Relaxed surfaces of Ir3Co5P4 (P-42m)

Miller indices refer to the conventional cell with roughly a = 5.3 Å, c = 5.4 Å. A slab's termination, or an adsorbate's site, needn't be the most stable one. Unless it was free, the lattice is the bulk crystal's, which may come from another functional.

A (001) slab (10 Co, 6 Ir and 8 P atoms), relaxed in RPBE with the first 10 atoms held:
24
Lattice="5.3629 0 0 0 5.3629 0 0 0 25.1477" pbc="T T F"
Ir 0 0 11.187
Co 2.681 0 11.187
Co 0 2.681 11.187
Ir 2.681 2.681 11.187
P 1.365 1.365 12.574
P 3.998 3.998 12.574
Ir 0 0 13.894
Co 2.681 0 13.894
Co 0 2.681 13.894
Co 2.681 2.681 13.894
P 3.999 3.999 7.467
Ir 0.104 0.104 8.429
Co 2.641 2.641 8.535
Co 5.342 2.703 8.605
Co 2.703 5.342 8.605
P 4.004 1.359 9.798
P 1.359 4.004 9.798
P 3.985 1.366 15.21
P 1.366 3.985 15.21
Co 2.626 0.042 16.452
Co 0.042 2.626 16.452
Ir 2.787 2.787 16.598
Ir 5.223 5.223 16.62
P 1.321 1.321 17.66

A (001) slab with N added as an adsorbate (10 Co, 6 Ir, 1 N and 8 P atoms), relaxed in RPBE with the first 17 atoms held:
25
Lattice="5.3629 0 0 0 5.3629 0 0 0 25.1477" pbc="T T F"
P 1.321 1.321 6.237
Ir 2.787 2.787 7.3
Ir 5.223 5.223 7.277
Co 2.626 0.042 7.446
Co 0.042 2.626 7.446
P 3.985 1.366 8.687
P 1.366 3.985 8.687
Ir 0 0 10.004
Co 2.681 0 10.004
Co 0 2.681 10.004
Co 2.681 2.681 10.004
P 1.365 1.365 11.324
P 3.998 3.998 11.324
Ir 0 0 12.711
Co 2.681 0 12.711
Co 0 2.681 12.711
Ir 2.681 2.681 12.711
P 4.01 1.36 14.054
P 1.36 4.01 14.054
Co 2.643 0.057 15.408
Co 0.057 2.644 15.408
Co 2.631 2.631 15.414
Ir 0.027 0.027 15.497
N 1.397 1.397 16.017
P 3.965 3.965 16.562

A (001) slab with N added as an adsorbate (10 Co, 6 Ir, 1 N and 8 P atoms), relaxed in RPBE with the first 17 atoms held:
25
Lattice="5.3629 0 0 0 5.3629 0 0 0 25.1477" pbc="T T F"
P 3.999 3.999 6.217
Ir 0.104 0.104 7.179
Co 2.641 2.641 7.285
Co 5.342 2.703 7.355
Co 2.703 5.342 7.355
P 4.004 1.359 8.548
P 1.359 4.004 8.548
Ir 0 0 9.937
Co 2.681 0 9.937
Co 0 2.681 9.937
Ir 2.681 2.681 9.937
P 1.365 1.365 11.324
P 3.998 3.998 11.324
Ir 0 0 12.644
Co 2.681 0 12.644
Co 0 2.681 12.644
Co 2.681 2.681 12.644
P 3.985 1.375 13.92
P 1.375 3.985 13.92
Co 5.328 2.73 15.35
Co 2.73 5.328 15.35
Ir 2.704 2.704 15.372
Ir 5.351 5.351 15.385
N 4.035 4.035 16.046
P 1.346 1.346 16.6

A (001) slab with O added as an adsorbate (10 Co, 6 Ir, 1 O and 8 P atoms), relaxed in RPBE with the first 17 atoms held:
25
Lattice="5.3629 0 0 0 5.3629 0 0 0 25.1477" pbc="T T F"
P 1.321 1.321 6.237
Ir 2.787 2.787 7.3
Ir 5.223 5.223 7.277
Co 2.626 0.042 7.446
Co 0.042 2.626 7.446
P 3.985 1.366 8.687
P 1.366 3.985 8.687
Ir 0 0 10.004
Co 2.681 0 10.004
Co 0 2.681 10.004
Co 2.681 2.681 10.004
P 1.365 1.365 11.324
P 3.998 3.998 11.324
Ir 0 0 12.711
Co 2.681 0 12.711
Co 0 2.681 12.711
Ir 2.681 2.681 12.711
P 4.013 1.358 14.061
P 1.358 4.013 14.061
Co 2.661 0.018 15.394
Co 2.643 2.643 15.407
Co 0.018 2.661 15.394
Ir 0.028 0.028 15.514
O 1.421 1.421 16.234
P 3.962 3.962 16.512

A (001) slab with O added as an adsorbate (10 Co, 6 Ir, 1 O and 8 P atoms), relaxed in RPBE with the first 17 atoms held:
25
Lattice="5.3629 0 0 0 5.3629 0 0 0 25.1477" pbc="T T F"
P 3.999 3.999 6.217
Ir 0.104 0.104 7.179
Co 2.641 2.641 7.285
Co 5.342 2.703 7.355
Co 2.703 5.342 7.355
P 4.004 1.359 8.548
P 1.359 4.004 8.548
Ir 0 0 9.937
Co 2.681 0 9.937
Co 0 2.681 9.937
Ir 2.681 2.681 9.937
P 1.365 1.365 11.324
P 3.998 3.998 11.324
Ir 0 0 12.644
Co 2.681 0 12.644
Co 0 2.681 12.644
Co 2.681 2.681 12.644
P 3.975 1.375 13.939
P 1.373 3.983 13.934
Co 2.557 0.109 15.155
Co 0.024 2.66 15.28
Ir 2.775 2.822 15.413
Ir 5.195 5.273 15.428
P 1.329 1.328 16.47
O 4.348 3.701 16.475

A (001) slab with O added as an adsorbate (10 Co, 6 Ir, 1 O and 8 P atoms), relaxed in RPBE with the first 17 atoms held:
25
Lattice="5.3629 0 0 0 5.3629 0 0 0 25.1477" pbc="T T F"
P 1.321 1.321 6.237
Ir 2.787 2.787 7.3
Ir 5.223 5.223 7.277
Co 2.626 0.042 7.446
Co 0.042 2.626 7.446
P 3.985 1.366 8.687
P 1.366 3.985 8.687
Ir 0 0 10.004
Co 2.681 0 10.004
Co 0 2.681 10.004
Co 2.681 2.681 10.004
P 1.365 1.365 11.324
P 3.998 3.998 11.324
Ir 0 0 12.711
Co 2.681 0 12.711
Co 0 2.681 12.711
Ir 2.681 2.681 12.711
P 4.001 1.356 14.105
P 1.356 4.001 14.105
Co 5.34 2.698 15.285
Co 2.698 5.34 15.285
Co 2.631 2.631 15.352
Ir 0.113 0.113 15.473
P 4.005 4.005 16.508
O 3.887 3.887 18.005
